Relaxed surfaces of IrAg3 (Cmmm)

Miller indices refer to the conventional cell with roughly a = 11.7 Å, b = 16.6 Å, c = 2.7 Å. A slab's termination, or an adsorbate's site, needn't be the most stable one. Unless it was free, the lattice is the bulk crystal's, which may come from another functional.

A (041) slab (60 Ag and 20 Ir atoms, net moment 11.2 μB), relaxed in r2SCAN:
80
Lattice="11.4303 0 0 -5.6444 9.9395 0 0 0 23.8685" pbc="T T F"
Ag 4.872 0.428 7.215
Ag 7.684 0.424 7.151
Ag 10.583 0.493 7.162
Ag 6.298 2.988 7.206
Ag 9.211 3.048 7.151
Ag 0.575 3.064 7.219
Ag 7.82 5.492 7.215
Ag 3.405 7.926 7.219
Ag 2.052 0.425 7.265
Ag 3.374 3.064 7.261
Ag 4.788 5.493 7.261
Ag 6.429 7.945 7.265
Ir -0.792 5.641 7.539
Ir 1.806 5.602 7.533
Ir 0.49 7.842 7.539
Ir -2.135 7.897 7.596
Ag 6.309 1.27 9.533
Ag 9.178 1.311 9.481
Ag 7.797 3.827 9.533
Ag 0.647 1.245 9.562
Ag 3.489 1.289 9.581
Ag -0.818 3.767 9.634
Ag 4.913 3.794 9.595
Ag 6.388 6.269 9.581
Ag 2.106 8.791 9.634
Ag 5.023 8.762 9.562
Ag 2.021 3.821 9.668
Ag 3.462 6.295 9.668
Ir -2.174 6.374 9.73
Ir 0.487 6.37 9.701
Ir -0.83 8.682 9.73
Ir -3.501 8.691 9.752
Ag -0.754 2.062 11.887
Ag 2.088 2.117 11.918
Ag 4.912 2.103 11.934
Ag 7.779 2.126 11.854
Ag 6.383 4.63 11.934
Ag 4.977 7.079 11.918
Ir -3.553 7.197 11.934
Ir -0.901 7.178 11.916
Ir -2.227 9.475 11.934
Ag 3.62 9.577 11.887
Ag -2.224 4.616 11.95
Ag 3.516 4.607 12.015
Ag 0.619 4.67 11.981
Ag 2.03 7.095 11.981
Ir -4.879 9.494 11.953
Ag 0.674 9.594 11.95
Ir 2.038 0.359 14.139
Ir -2.28 7.981 14.116
Ir 6.48 7.99 14.139
Ag 7.833 0.438 14.2
Ir 10.807 0.363 14.167
Ag 9.273 2.912 14.2
Ag 0.683 2.965 14.234
Ag 3.544 7.881 14.234
Ag 4.907 0.464 14.288
Ag 3.498 2.906 14.335
Ag 6.382 2.939 14.274
Ag 7.806 5.444 14.288
Ag -0.783 5.487 14.306
Ag 4.986 5.463 14.335
Ag 0.628 7.911 14.306
Ag 2.116 5.422 14.387
Ir 0.656 1.092 16.329
Ir 9.488 1.13 16.335
Ir -3.645 8.775 16.273
Ir 5.161 8.83 16.329
Ag 6.507 1.24 16.607
Ag -0.711 3.668 16.65
Ag 7.921 3.669 16.607
Ag -2.187 6.307 16.604
Ag -0.779 8.727 16.604
Ag 2.245 8.746 16.65
Ag 3.475 1.241 16.654
Ag 2.083 3.685 16.718
Ag 4.997 3.745 16.663
Ag 0.711 6.24 16.706
Ag 3.611 6.308 16.718
Ag 6.423 6.305 16.654

A (010) slab (24 Ag and 8 Ir atoms, net moment 3.5 μB), relaxed in r2SCAN:
32
Lattice="2.8055 0 0 0 11.5009 0 0 0 30.4947" pbc="T T F"
Ag 0 1.373 7.313
Ag 0 10.128 7.313
Ag 1.403 5.75 9.082
Ag 1.403 2.909 9.175
Ag 1.403 8.592 9.175
Ir 1.403 0 9.377
Ir 0 1.318 11.207
Ag 0 4.305 11.159
Ag 0 7.196 11.159
Ir 0 10.182 11.207
Ir 1.403 0 13.025
Ag 1.403 2.893 13.192
Ag 1.403 5.75 13.228
Ag 1.403 8.607 13.192
Ag 0 1.407 15.164
Ag 0 10.094 15.164
Ag 0 4.344 15.33
Ag 0 7.157 15.33
Ag 1.403 0 17.267
Ag 1.403 2.857 17.303
Ag 1.403 8.644 17.303
Ir 1.403 5.75 17.469
Ag 0 1.445 19.335
Ir 0 4.432 19.288
Ir 0 7.069 19.288
Ag 0 10.055 19.335
Ir 1.403 5.75 21.118
Ag 1.403 2.841 21.319
Ag 1.403 8.66 21.319
Ag 1.403 0 21.413
Ag 0 4.378 23.182
Ag 0 7.123 23.182

A (131) slab (60 Ag and 20 Ir atoms, net moment 9.8 μB), relaxed in r2SCAN:
80
Lattice="10.346 0 0 4.7144 10.4128 0 0 0 26.0265" pbc="T T F"
Ag 6.571 0.941 7.172
Ag 7.742 3.621 7.207
Ag 10.136 8.831 7.24
Ag 9.041 6.27 7.275
Ag 9.255 1.28 7.747
Ag 10.511 4.009 7.799
Ir 11.757 6.73 8.103
Ir 12.837 9.114 8.112
Ag 2.847 4.346 8.343
Ag 1.6 1.592 8.39
Ir 3.908 7.071 8.655
Ir 5.005 9.455 8.712
Ag 4.403 1.986 8.795
Ag 5.56 4.652 8.779
Ag 6.727 7.203 8.812
Ag 7.856 9.769 8.886
Ag 7.186 2.243 9.578
Ag 8.336 4.894 9.624
Ag 9.545 7.528 9.711
Ag 10.662 10.135 9.673
Ag 9.939 2.538 10.233
Ag 11.141 5.203 10.33
Ir 12.444 7.89 10.373
Ir 13.526 10.316 10.403
Ag 2.366 2.794 10.808
Ag 3.575 5.435 10.895
Ir 1.065 0.187 10.987
Ir 4.687 8.172 10.963
Ag 3.894 0.549 11.422
Ag 5.177 3.153 11.352
Ag 6.314 5.804 11.377
Ag 7.487 8.36 11.443
Ag 6.767 0.888 12.112
Ag 7.966 3.443 12.077
Ag 9.098 6.073 12.157
Ag 10.354 8.693 12.15
Ir 9.611 1.057 12.733
Ag 10.707 3.749 12.693
Ir 13.226 9.059 12.711
Ag 11.924 6.436 12.756
Ir 1.835 1.354 13.315
Ag 3.136 3.977 13.271
Ag 4.354 6.664 13.334
Ir 5.449 9.356 13.294
Ag 4.707 1.72 13.876
Ag 5.962 4.34 13.87
Ag 7.095 6.97 13.95
Ag 8.294 9.525 13.914
Ag 7.574 2.053 14.584
Ag 8.747 4.609 14.65
Ag 11.167 9.863 14.605
Ag 9.884 7.26 14.675
Ir 13.995 10.226 15.039
Ir 10.373 2.241 15.063
Ag 11.485 4.978 15.132
Ag 12.695 7.619 15.219
Ir 1.534 0.097 15.623
Ir 2.616 2.523 15.654
Ag 3.92 5.209 15.697
Ag 5.122 7.875 15.794
Ag 5.515 2.885 16.315
Ag 4.398 0.278 16.354
Ag 6.724 5.519 16.402
Ag 7.875 8.17 16.448
Ag 7.205 0.644 17.141
Ag 8.333 3.209 17.215
Ag 9.5 5.761 17.248
Ag 10.657 8.426 17.231
Ir 10.056 0.958 17.315
Ir 11.152 3.342 17.372
Ag 13.46 8.821 17.637
Ag 12.214 6.067 17.683
Ir 2.223 1.299 17.915
Ir 3.304 3.683 17.924
Ag 4.549 6.404 18.228
Ag 5.805 9.133 18.279
Ag 4.925 1.581 18.787
Ag 6.02 4.143 18.751
Ag 7.318 6.792 18.82
Ag 8.49 9.472 18.855

A (151) slab (60 Ag and 20 Ir atoms, net moment 10.7 μB), relaxed in r2SCAN:
80
Lattice="11.4303 0 0 -4.4087 10.9865 0 0 0 24.3141" pbc="T T F"
Ag 6.391 3.435 7.141
Ag 9.287 3.385 7.138
Ag 0.65 3.422 7.205
Ag 3.472 3.386 7.275
Ag 7.898 1.07 7.636
Ag 4.901 1.076 7.682
Ir 2.015 1.107 8.039
Ir 10.803 1.081 7.983
Ag -0.918 9.722 8.174
Ag 2.103 9.742 8.215
Ir -3.755 9.929 8.466
Ir 5.075 9.901 8.453
Ag -2.315 7.374 8.592
Ag 6.319 7.387 8.612
Ag 0.605 7.339 8.667
Ag 3.529 7.409 8.67
Ag -0.8 4.907 9.124
Ag 7.757 4.939 9.053
Ag 2.031 4.911 9.186
Ag 4.877 4.884 9.162
Ag 6.255 2.475 9.771
Ag 9.192 2.525 9.822
Ir 0.7 2.41 9.927
Ir 3.356 2.433 9.961
Ag 4.908 0.024 10.318
Ir 2.043 0.139 10.442
Ag 7.833 0.089 10.387
Ir 10.804 0.147 10.408
Ag -0.907 8.611 10.814
Ag 1.987 8.611 10.86
Ag 7.705 8.576 10.892
Ag 4.868 8.656 10.907
Ag -2.28 6.141 11.254
Ag 0.596 6.149 11.337
Ag 6.26 6.104 11.28
Ag 3.423 6.167 11.302
Ag 7.67 3.74 11.842
Ir 2.091 3.654 11.91
Ir 4.74 3.678 11.92
Ag -0.804 3.774 11.885
Ag 6.313 1.303 12.429
Ir 0.769 1.398 12.394
Ir 3.418 1.423 12.404
Ag 9.269 1.336 12.472
Ag -2.323 9.895 13.012
Ag 0.504 9.914 12.977
Ag 6.27 9.959 13.034
Ag 3.38 9.921 13.06
Ag 7.662 7.406 13.407
Ag 4.826 7.487 13.422
Ag -0.887 7.451 13.454
Ag 2.007 7.452 13.5
Ir 3.466 4.937 13.872
Ir 6.135 4.93 13.906
Ag 9.107 4.987 13.927
Ag 0.601 5.052 13.996
Ir 2.153 2.643 14.353
Ir 4.808 2.666 14.387
Ag -0.746 2.601 14.543
Ag 7.747 2.551 14.493
Ag 3.478 0.165 15.128
Ag 0.632 0.192 15.152
Ag 6.309 0.169 15.19
Ag 9.182 0.138 15.261
Ag -2.429 8.653 15.644
Ag 0.495 8.724 15.648
Ag 3.415 8.689 15.722
Ag 6.211 8.675 15.702
Ir 4.855 6.133 15.849
Ir 7.455 6.162 15.861
Ag -1.003 6.321 16.099
Ag 2.018 6.341 16.14
Ir 3.494 3.969 16.275
Ir 6.136 3.996 16.331
Ag 0.608 4 16.632
Ag 9.041 4.006 16.678
Ag 2.037 1.691 17.039
Ag 4.858 1.655 17.109
Ag 10.548 1.641 17.173
Ag 7.652 1.691 17.176

A (241) slab (60 Ag and 20 Ir atoms, net moment 10.8 μB), relaxed in r2SCAN:
80
Lattice="10.346 0 0 -4.8708 11.8334 0 0 0 26.1677" pbc="T T F"
Ag 8.064 2.95 7.23
Ag 6.93 0.523 7.764
Ag 0.384 3.408 7.765
Ag 3.097 3.794 8.331
Ag 0.928 9.911 8.332
Ir 9.636 0.976 8.563
Ag 5.917 4.292 8.661
Ag -0.358 7.355 8.772
Ir 3.674 10.501 9.041
Ir 1.818 1.402 9.1
Ag 4.678 1.735 9.18
Ag -1.621 4.816 9.211
Ag 2.435 7.823 9.257
Ir -4.174 10.927 9.532
Ag 5.129 8.224 9.718
Ag -1.347 11.084 9.678
Ag 1.135 5.211 9.791
Ag 7.492 2.318 9.899
Ag -2.513 8.618 10.169
Ag 3.904 5.608 10.292
Ag 1.485 11.614 10.474
Ir -0.013 2.649 10.559
Ag 6.696 6.07 10.734
Ag 0.27 9.031 10.94
Ir 9.245 0.26 11.043
Ir 2.577 3.065 11.06
Ag 5.403 3.509 11.414
Ag -0.864 6.447 11.426
Ag 3.079 9.486 11.53
Ir 1.495 0.667 11.554
Ag 4.292 0.959 11.98
Ag 8.286 3.98 12.01
Ag 1.892 6.876 11.958
Ag 5.859 9.817 12.049
Ag 4.672 7.222 12.466
Ag -1.749 10.283 12.491
Ag 7.159 1.432 12.611
Ir 0.786 4.263 12.589
Ag -2.857 7.693 12.989
Ir -0.312 1.9 13.072
Ir 3.355 4.674 13.095
Ag 1.029 10.714 13.178
Ir 2.257 2.311 13.579
Ag 6.23 5.142 13.557
Ag -0.079 8.124 13.676
Ag 3.847 11.186 13.702
Ag 2.659 8.591 14.119
Ag 5.103 2.594 14.158
Ag -1.249 5.615 14.188
Ag -3.72 11.531 14.209
Ir 1.549 5.906 14.614
Ag 5.439 8.921 14.637
Ag 3.907 0.127 14.742
Ag 7.986 3.065 14.753
Ir 0.467 3.509 15.108
Ir 4.145 6.314 15.124
Ag -2.098 9.376 15.228
Ag 6.693 0.503 15.434
Ir 3.056 3.925 15.608
Ag 7.034 6.793 15.694
Ag 9.485 0.966 15.875
Ag 0.685 9.789 15.998
Ag 5.897 4.255 16.269
Ag 1.908 1.363 16.377
Ag 3.389 10.183 16.45
Ag -0.481 7.323 16.49
Ir 2.347 7.48 16.636
Ag -4.262 10.584 16.911
Ag 4.664 1.758 16.957
Ag -1.635 4.839 16.987
Ir 1.225 5.172 17.068
Ir 4.844 7.906 17.126
Ag -1.469 11.052 17.395
Ag 7.472 2.282 17.507
Ir 3.753 5.598 17.605
Ag -0.054 2.78 17.837
Ag -2.755 8.496 17.835
Ag 2.659 3.166 18.403
Ag 6.459 6.051 18.403
Ag 5.325 3.624 18.938

A (311) slab (60 Ag and 20 Ir atoms, net moment 9.2 μB), relaxed in r2SCAN:
80
Lattice="10.346 0 0 1.6714 11.3075 0 0 0 25.1141" pbc="T T F"
Ag 2.368 2.132 7.242
Ag 3.597 10.276 7.224
Ir 2.826 5.012 7.598
Ir 3.216 7.503 7.62
Ag 9.96 2.294 7.714
Ag 10.759 7.964 7.749
Ag 11.22 10.736 7.722
Ag 10.367 5.153 7.787
Ag 7.224 2.652 8.218
Ag 8.44 11.152 8.23
Ag 7.464 5.54 8.292
Ag 7.799 8.384 8.291
Ag 3.972 0.19 8.738
Ag 4.494 3.121 8.729
Ir 4.692 6.056 9.04
Ir 5.004 8.695 9.091
Ag 1.192 0.598 9.391
Ag 1.557 3.497 9.525
Ir 2.074 6.445 9.62
Ir 2.413 9.095 9.6
Ag 8.772 0.98 9.978
Ag 9.117 3.85 9.987
Ag 9.575 6.708 9.999
Ag 9.957 9.502 9.977
Ag 5.966 1.398 10.487
Ag 6.353 4.225 10.518
Ag 7.116 9.909 10.55
Ag 6.789 7.069 10.6
Ag 3.173 1.684 11.098
Ag 3.591 4.566 11.17
Ir 3.911 7.536 11.182
Ir 4.271 10.163 11.199
Ag 0.384 2.14 11.688
Ag 0.786 5.077 11.736
Ir 1.333 7.959 11.739
Ir 1.704 10.568 11.776
Ag 9.204 11.034 12.245
Ag 7.976 2.527 12.286
Ag 8.339 5.388 12.3
Ag 8.845 8.221 12.293
Ag 4.694 0.078 12.821
Ag 5.2 2.91 12.814
Ag 5.563 5.771 12.828
Ag 6.006 8.571 12.869
Ir 3.16 9.038 13.338
Ir 1.86 0.339 13.375
Ag 2.407 3.221 13.378
Ag 2.808 6.158 13.426
Ir 9.628 0.762 13.933
Ag 9.948 3.732 13.944
Ir 10.94 9.442 13.915
Ag 10.366 6.615 14.016
Ag 6.75 1.23 14.514
Ag 7.186 4.073 14.596
Ag 7.573 6.9 14.627
Ag 8.094 9.696 14.564
Ag 3.964 1.59 15.115
Ag 4.422 4.449 15.127
Ag 4.767 7.318 15.136
Ag 5.253 10.103 15.137
Ir 1.119 1.853 15.494
Ir 2.451 10.51 15.514
Ag 1.635 4.801 15.589
Ag 2.001 7.7 15.723
Ir 10.206 10.911 16.023
Ir 8.847 2.242 16.074
Ag 9.045 5.178 16.385
Ag 9.567 8.108 16.376
Ag 6.075 2.758 16.822
Ag 7.412 11.221 16.823
Ag 6.315 5.646 16.896
Ag 6.77 8.453 16.884
Ag 3.172 3.145 17.327
Ag 2.78 0.334 17.365
Ag 3.579 6.004 17.4
Ag 3.99 8.87 17.392
Ir 10.323 0.795 17.494
Ir 10.713 3.286 17.516
Ag 11.171 6.166 17.872
Ag 11.613 9.329 17.891

A (241) slab (60 Ag and 20 Ir atoms, net moment 10 μB), relaxed in r2SCAN:
80
Lattice="10.346 0 0 -4.8708 11.8334 0 0 0 25.1359" pbc="T T F"
Ag -0.906 5.872 7.243
Ag 2.755 8.63 7.269
Ag 4.105 0.257 7.7
Ag 8.267 3.378 7.785
Ag 5.498 9.05 7.815
Ir 1.759 6.205 8.081
Ag 6.894 0.789 8.22
Ag -2.025 9.588 8.166
Ir 0.645 3.931 8.506
Ir 4.264 6.648 8.601
Ag 9.71 1.245 8.716
Ag 7.131 7.018 8.653
Ag 0.812 10.023 8.688
Ir 3.148 4.323 9.035
Ag 2.078 1.637 9.161
Ag 5.984 4.521 9.161
Ag -0.398 7.608 9.315
Ag 3.548 10.477 9.262
Ag 4.792 2.075 9.703
Ag -4.038 10.872 9.784
Ag -1.539 5.065 9.931
Ir 2.395 7.922 10.032
Ag -1.232 11.301 10.319
Ag 7.586 2.462 10.392
Ir 1.338 5.522 10.526
Ir 5.004 8.32 10.548
Ag -2.514 8.756 10.895
Ag 1.575 11.709 10.93
Ag 0.05 2.905 10.989
Ir 3.922 5.933 11.049
Ag 9.189 0.307 11.428
Ag 6.722 6.214 11.451
Ag 0.37 9.231 11.504
Ag 2.815 3.234 11.551
Ag 1.617 0.655 11.967
Ag 5.558 3.7 11.982
Ag -0.75 6.695 12.082
Ir 3.212 9.521 12.07
Ag 4.441 1.118 12.512
Ag 8.337 4.141 12.624
Ir 2.125 7.156 12.561
Ir 5.782 9.937 12.575
Ir 4.695 7.572 13.066
Ag -1.689 10.398 13.054
Ag 7.22 1.56 13.154
Ag 0.815 4.605 13.169
Ag -0.383 2.026 13.585
Ag -2.809 7.862 13.632
Ag 3.589 4.953 13.707
Ag 1.185 10.879 13.685
Ag 2.382 2.355 14.146
Ir 3.985 11.16 14.087
Ag 6.333 5.384 14.206
Ag 0.075 8.337 14.241
Ir 2.903 8.773 14.587
Ir -3.776 11.571 14.61
Ag 5.192 2.798 14.743
Ag -1.206 5.792 14.817
Ir 5.512 9.171 15.104
Ag 3.971 0.194 15.205
Ag 7.986 3.184 15.433
Ag 1.6 6.221 15.352
Ag -2.04 9.485 15.821
Ag 4.359 6.616 15.874
Ag 6.794 0.738 15.975
Ag 0.354 3.622 15.975
Ir 9.63 0.936 16.101
Ag 3.068 4.014 16.42
Ag 7.096 7.07 16.448
Ag 0.776 10.075 16.483
Ir 3.644 10.445 16.535
Ir 1.788 1.329 16.63
Ag 5.884 4.471 16.916
Ag -0.414 7.505 16.97
Ir -4.197 10.888 17.055
Ag 2.41 8.043 17.32
Ag 4.511 1.882 17.351
Ag -1.673 5.003 17.436
Ag 5.152 8.463 17.866
Ag -1.533 11.221 17.893
